Relaxed structures: BeCN2

In BeCN2, every N atom was replaced by P or As. Each began in the structure of BeCN2, and the atoms and the lattice relaxed within its symmetry.

BeCN2 (I-42d), relaxed in r2SCAN (VASP):
{"group": "I-42d", "cell": {"a": 7.721, "c": 5.063}, "sites": [["Be", "8d", 0.0523, 0.75, 0.125], ["C", "8d", 0.062, 0.25, 0.625], ["N", "16e", 0.0705, 0.198, 0.8526]]}

BeCN2 (I-42d), relaxed in BEEF-vdW (VASP):
{"group": "I-42d", "cell": {"a": 7.839, "c": 5.065}, "sites": [["Be", "8d", 0.0507, 0.75, 0.125], ["C", "8d", 0.064, 0.25, 0.625], ["N", "16e", 0.0724, 0.1961, 0.8521]]}

BeCN2 (I-42d), relaxed in LDA (Quantum ESPRESSO):
{"group": "I-42d", "cell": {"a": 7.52, "c": 5.069}, "sites": [["Be", "8d", 0.0543, 0.75, 0.125], ["C", "8d", 0.0582, 0.25, 0.625], ["N", "16e", 0.0684, 0.2011, 0.854]]}

BeCN2 (I-42d), relaxed in LAK (VASP):
{"group": "I-42d", "cell": {"a": 7.762, "c": 5.061}, "sites": [["Be", "8d", 0.0519, 0.75, 0.125], ["C", "8d", 0.0624, 0.25, 0.625], ["N", "16e", 0.0711, 0.1972, 0.8525]]}

BeCN2 (I-42d), relaxed in PBE0-1/3 (VASP):
{"group": "I-42d", "cell": {"a": 7.729, "c": 5.024}, "sites": [["Be", "8d", 0.0515, 0.75, 0.125], ["C", "8d", 0.0641, 0.25, 0.625], ["N", "16e", 0.0717, 0.1967, 0.8521]]}

BeCP2 (I-42d), relaxed in r2SCAN (VASP):
{"group": "I-42d", "cell": {"a": 9.886, "c": 6.31}, "sites": [["Be", "8d", 0.0487, 0.75, 0.125], ["C", "8d", 0.0658, 0.25, 0.625], ["P", "16e", 0.0796, 0.1873, 0.8619]]}

BeCP2 (I-42d), relaxed in PBEsol (VASP):
{"group": "I-42d", "cell": {"a": 9.778, "c": 6.308}, "sites": [["Be", "8d", 0.0478, 0.75, 0.125], ["C", "8d", 0.0643, 0.25, 0.625], ["P", "16e", 0.0796, 0.187, 0.8635]]}

BeCP2 (I-42d), relaxed in LDA (Quantum ESPRESSO):
{"group": "I-42d", "cell": {"a": 9.56, "c": 6.301}, "sites": [["Be", "8d", 0.0493, 0.75, 0.125], ["C", "8d", 0.0596, 0.25, 0.625], ["P", "16e", 0.0781, 0.1898, 0.8646]]}

BeCP2 (I-42d), relaxed in LAK (VASP):
{"group": "I-42d", "cell": {"a": 9.944, "c": 6.319}, "sites": [["Be", "8d", 0.0485, 0.75, 0.125], ["C", "8d", 0.066, 0.25, 0.625], ["P", "16e", 0.0802, 0.1873, 0.8615]]}

BeCP2 (I-42d), relaxed in HSE06 (VASP):
{"group": "I-42d", "cell": {"a": 9.941, "c": 6.267}, "sites": [["Be", "8d", 0.0474, 0.75, 0.125], ["C", "8d", 0.0683, 0.25, 0.625], ["P", "16e", 0.0813, 0.1862, 0.8621]]}

BeCAs2 (I-42d), relaxed in r2SCAN (VASP):
{"group": "I-42d", "cell": {"a": 8.425, "c": 6.89}, "sites": [["As", "16e", 0.0694, 0.2409, 0.379], ["Be", "8d", 0.0786, 0.75, 0.125], ["C", "8d", 0.0649, 0.75, 0.625]]}

BeCAs2 (I-42d), relaxed in PBEsol (VASP):
{"group": "I-42d", "cell": {"a": 8.396, "c": 6.875}, "sites": [["As", "16e", 0.0698, 0.2408, 0.3791], ["Be", "8d", 0.0777, 0.75, 0.125], ["C", "8d", 0.0651, 0.75, 0.625]]}

BeCAs2 (I-42d), relaxed in BEEF-vdW (VASP):
{"group": "I-42d", "cell": {"a": 8.517, "c": 6.956}, "sites": [["As", "16e", 0.0694, 0.2413, 0.3784], ["Be", "8d", 0.0793, 0.75, 0.125], ["C", "8d", 0.0651, 0.75, 0.625]]}

BeCAs2 (I-42d), relaxed in LDA (Quantum ESPRESSO):
{"group": "I-42d", "cell": {"a": 8.326, "c": 6.818}, "sites": [["As", "16e", 0.0693, 0.2407, 0.3779], ["Be", "8d", 0.0786, 0.75, 0.125], ["C", "8d", 0.0646, 0.75, 0.625]]}

BeCAs2 (I-42d), relaxed in LAK (VASP):
{"group": "I-42d", "cell": {"a": 8.504, "c": 6.944}, "sites": [["As", "16e", 0.0699, 0.2425, 0.3792], ["Be", "8d", 0.0779, 0.75, 0.125], ["C", "8d", 0.0655, 0.75, 0.625]]}

BeCAs2 (I-42d), relaxed in PBE0-1/3 (VASP):
{"group": "I-42d", "cell": {"a": 8.335, "c": 6.834}, "sites": [["As", "16e", 0.0699, 0.2409, 0.379], ["Be", "8d", 0.0781, 0.75, 0.125], ["C", "8d", 0.0649, 0.75, 0.625]]}

BeCAs2 (I-42d), relaxed in HSE06 (VASP):
{"group": "I-42d", "cell": {"a": 8.371, "c": 6.858}, "sites": [["As", "16e", 0.0695, 0.24, 0.3779], ["Be", "8d", 0.0797, 0.75, 0.125], ["C", "8d", 0.0639, 0.75, 0.625]]}
